Relaxed surfaces of Se8Bi10PbLaO (Cm)

Miller indices refer to the conventional cell with roughly a = 21.8 Å, b = 4.2 Å, c = 14.2 Å, beta = 108.9°. A slab's termination, or an adsorbate's site, needn't be the most stable one. Unless it was free, the lattice is the bulk crystal's, which may come from another functional.

A (001) slab (10 Bi, 1 La, 1 O, 1 Pb and 8 Se atoms), relaxed in r2SCAN+rVV10 with the first 9 atoms held:
21
Lattice="4.1841 0 0 -2.0921 10.8894 0 0 0 27.1051" pbc="T T F"
Se 0 2.37 10.989
Se 0 9.541 11.286
Se 2.092 5.863 11.427
Pb 2.092 1.162 13.133
Bi 2.092 8.466 13.2
Bi 0 4.74 13.331
Se 0 7.155 14.75
Se 2.092 10.752 14.747
Se 2.092 3.596 14.891
Se 2.092 1.048 7.765
Se 2.092 8.113 7.884
O 0 4.873 8.723
La 2.092 3.851 9.126
Bi 2.092 10.876 9.312
Bi 0 7.041 9.433
Bi -0.002 2.331 17.312
Bi 2.092 5.967 17.343
Bi -0.001 9.592 17.263
Bi 2.089 1.093 19.111
Bi 2.09 8.414 19.126
Bi -0.002 4.737 19.151

A (001) slab (10 Bi, 1 La, 1 O, 1 Pb and 8 Se atoms), relaxed in r2SCAN+rVV10 with the first 14 atoms held:
21
Lattice="4.1841 0 0 -2.0921 10.8894 0 0 0 27.1051" pbc="T T F"
Bi 2.089 1.093 6.744
Bi -0.002 4.737 6.704
Bi 2.09 8.414 6.729
Bi -0.002 2.331 8.543
Bi 2.092 5.967 8.512
Bi -0.001 9.592 8.592
Se 2.092 3.596 10.964
Se 0 7.155 11.105
Se 2.092 10.752 11.109
Bi 0 4.74 12.524
Pb 2.092 1.162 12.722
Bi 2.092 8.466 12.655
Se 2.092 5.863 14.429
Se 0 9.541 14.569
Se -0.001 2.354 14.794
Bi 0.001 7.037 16.411
Bi 2.092 10.866 16.521
La 2.09 3.836 16.698
O 0.001 4.852 17.109
Se 2.093 8.125 17.956
Se 2.092 1.046 18.064

A (001) slab with H added as an adsorbate (20 Bi, 1 H, 2 La, 2 O, 2 Pb and 16 Se atoms), relaxed in r2SCAN+rVV10 with the first 28 atoms held:
43
Lattice="8.3683 0 0 -2.0921 10.8894 0 0 0 27.1051" pbc="T T F"
Bi 2.089 1.093 6.744
Bi 6.273 1.093 6.744
Bi -0.002 4.737 6.704
Bi 4.182 4.737 6.704
Bi 2.09 8.414 6.729
Bi 6.274 8.414 6.729
Bi -0.002 2.331 8.543
Bi 4.182 2.331 8.543
Bi 2.092 5.967 8.512
Bi 6.276 5.967 8.512
Bi -0.001 9.592 8.592
Bi 4.183 9.592 8.592
Se 2.092 3.596 10.964
Se 6.276 3.596 10.964
Se 0 7.155 11.105
Se 4.184 7.155 11.105
Se 2.092 10.752 11.109
Se 6.276 10.752 11.109
Bi 0 4.74 12.524
Bi 4.184 4.74 12.524
Pb 2.092 1.162 12.722
Pb 6.276 1.162 12.722
Bi 2.092 8.466 12.655
Bi 6.276 8.466 12.655
Se 2.092 5.863 14.429
Se 6.276 5.863 14.429
Se 0 9.541 14.569
Se 4.184 9.541 14.569
Se 4.185 2.326 14.828
Se -0.001 2.42 14.87
Bi -0.01 7.306 16.244
Bi 4.188 7.116 16.299
Bi 8.35 0.074 16.545
Bi 2.114 10.881 16.567
La 2.199 3.782 16.669
La 6.168 3.786 16.667
O 4.185 4.781 17.123
O -0.001 4.691 17.485
Se 2.077 8.174 17.903
Se 6.288 8.191 17.889
Se 2.108 1.057 18.108
Se 6.262 1.065 18.131
H -0.002 5.092 18.364

A (001) slab (20 Bi, 2 La, 2 O, 2 Pb and 16 Se atoms), relaxed in r2SCAN+rVV10 with the first 28 atoms held:
42
Lattice="8.3683 0 0 -2.0921 10.8894 0 0 0 27.1051" pbc="T T F"
Bi 2.089 1.093 6.744
Bi 6.273 1.093 6.744
Bi -0.002 4.737 6.704
Bi 4.182 4.737 6.704
Bi 2.09 8.414 6.729
Bi 6.274 8.414 6.729
Bi -0.002 2.331 8.543
Bi 4.182 2.331 8.543
Bi 2.092 5.967 8.512
Bi 6.276 5.967 8.512
Bi -0.001 9.592 8.592
Bi 4.183 9.592 8.592
Se 2.092 3.596 10.964
Se 6.276 3.596 10.964
Se 0 7.155 11.105
Se 4.184 7.155 11.105
Se 2.092 10.752 11.109
Se 6.276 10.752 11.109
Bi 0 4.74 12.524
Bi 4.184 4.74 12.524
Pb 2.092 1.162 12.722
Pb 6.276 1.162 12.722
Bi 2.092 8.466 12.655
Bi 6.276 8.466 12.655
Se 2.092 5.863 14.429
Se 6.276 5.863 14.429
Se 0 9.541 14.569
Se 4.184 9.541 14.569
Se 0 2.361 14.791
Se 4.187 2.355 14.794
Bi 0.002 7.039 16.412
Bi 4.184 7.032 16.41
Bi 2.093 10.867 16.519
Bi 6.276 10.863 16.516
La 2.092 3.835 16.697
La 6.279 3.835 16.699
O 0.002 4.854 17.11
O 4.185 4.852 17.109
Se 2.093 8.117 17.96
Se 6.277 8.122 17.957
Se 2.09 1.043 18.061
Se 6.28 1.042 18.062

A (001) slab with OH added as an adsorbate (20 Bi, 1 H, 2 La, 3 O, 2 Pb and 16 Se atoms), relaxed in r2SCAN+rVV10 with the first 30 atoms held:
44
Lattice="8.3683 0 0 -2.0921 10.8894 0 0 0 27.1051" pbc="T T F"
Se 2.092 1.048 6.515
Se 6.277 1.048 6.515
Se 2.092 8.113 6.634
Se 6.276 8.113 6.634
O 0 4.873 7.473
O 4.184 4.873 7.473
La 2.092 3.851 7.876
La 6.276 3.851 7.876
Bi 2.092 10.876 8.062
Bi 6.276 10.876 8.062
Bi 0 7.041 8.183
Bi 4.184 7.041 8.183
Se 0 2.37 9.739
Se 4.184 2.37 9.739
Se 0 9.541 10.036
Se 4.184 9.541 10.036
Se 2.092 5.863 10.177
Se 6.276 5.863 10.177
Pb 2.092 1.162 11.883
Pb 6.276 1.162 11.883
Bi 2.092 8.466 11.95
Bi 6.276 8.466 11.95
Bi 0 4.74 12.081
Bi 4.184 4.74 12.081
Se 0 7.155 13.5
Se 4.184 7.155 13.5
Se 2.092 10.752 13.497
Se 6.276 10.752 13.497
Se 2.092 3.596 13.641
Se 6.276 3.596 13.641
Bi -0.044 2.218 15.76
Bi 4.188 2.249 15.95
Bi 6.308 5.947 16.11
Bi 4.195 9.419 16.108
Bi -0.006 9.502 16.082
Bi 2.056 5.919 16.297
Bi 2.013 1.128 17.757
Bi 6.333 1.062 17.763
Bi -0.06 4.409 17.791
Bi 4.258 4.562 17.825
Bi 6.313 8.31 17.993
O 1.821 7.021 18.329
Bi 2.075 9.28 18.282
H 2.43 6.606 18.958

A (001) slab with OH added as an adsorbate (20 Bi, 1 H, 2 La, 3 O, 2 Pb and 16 Se atoms), relaxed in r2SCAN+rVV10 with the first 28 atoms held:
44
Lattice="8.3683 0 0 -2.0921 10.8894 0 0 0 27.1051" pbc="T T F"
Bi 2.089 1.093 6.744
Bi 6.273 1.093 6.744
Bi -0.002 4.737 6.704
Bi 4.182 4.737 6.704
Bi 2.09 8.414 6.729
Bi 6.274 8.414 6.729
Bi -0.002 2.331 8.543
Bi 4.182 2.331 8.543
Bi 2.092 5.967 8.512
Bi 6.276 5.967 8.512
Bi -0.001 9.592 8.592
Bi 4.183 9.592 8.592
Se 2.092 3.596 10.964
Se 6.276 3.596 10.964
Se 0 7.155 11.105
Se 4.184 7.155 11.105
Se 2.092 10.752 11.109
Se 6.276 10.752 11.109
Bi 0 4.74 12.524
Bi 4.184 4.74 12.524
Pb 2.092 1.162 12.722
Pb 6.276 1.162 12.722
Bi 2.092 8.466 12.655
Bi 6.276 8.466 12.655
Se 2.092 5.863 14.429
Se 6.276 5.863 14.429
Se 0 9.541 14.569
Se 4.184 9.541 14.569
Se 4.189 2.328 14.698
Se -0.01 2.353 14.677
Bi -0.021 7.013 16.399
Bi 4.207 7.015 16.396
Bi 2.088 10.79 16.528
Bi 6.283 10.808 16.52
La 6.277 3.79 16.675
La 2.095 3.911 17.115
O -0.146 4.921 17.072
O 4.332 4.921 17.069
Se 2.095 8.101 17.945
Se 6.273 8.183 17.937
Se 2.095 0.888 18.061
Se 6.276 0.987 18.055
O 2.095 4.187 19.186
H 2.095 4.334 20.132

A (001) slab (20 Bi, 2 La, 2 O, 2 Pb and 16 Se atoms), relaxed in r2SCAN+rVV10 with the first 30 atoms held:
42
Lattice="8.3683 0 0 -2.0921 10.8894 0 0 0 27.1051" pbc="T T F"
Se 2.092 1.048 6.515
Se 6.277 1.048 6.515
Se 2.092 8.113 6.634
Se 6.276 8.113 6.634
O 0 4.873 7.473
O 4.184 4.873 7.473
La 2.092 3.851 7.876
La 6.276 3.851 7.876
Bi 2.092 10.876 8.062
Bi 6.276 10.876 8.062
Bi 0 7.041 8.183
Bi 4.184 7.041 8.183
Se 0 2.37 9.739
Se 4.184 2.37 9.739
Se 0 9.541 10.036
Se 4.184 9.541 10.036
Se 2.092 5.863 10.177
Se 6.276 5.863 10.177
Pb 2.092 1.162 11.883
Pb 6.276 1.162 11.883
Bi 2.092 8.466 11.95
Bi 6.276 8.466 11.95
Bi 0 4.74 12.081
Bi 4.184 4.74 12.081
Se 0 7.155 13.5
Se 4.184 7.155 13.5
Se 2.092 10.752 13.497
Se 6.276 10.752 13.497
Se 2.092 3.596 13.641
Se 6.276 3.596 13.641
Bi -0.013 9.572 16.016
Bi 4.17 9.572 16.014
Bi -0.009 2.3 16.056
Bi 4.175 2.301 16.059
Bi 2.08 5.942 16.091
Bi 6.264 5.94 16.087
Bi 2.085 1.067 17.867
Bi 6.271 1.066 17.865
Bi -0.011 4.701 17.892
Bi 4.175 4.703 17.893
Bi 2.083 8.387 17.875
Bi 6.265 8.385 17.872
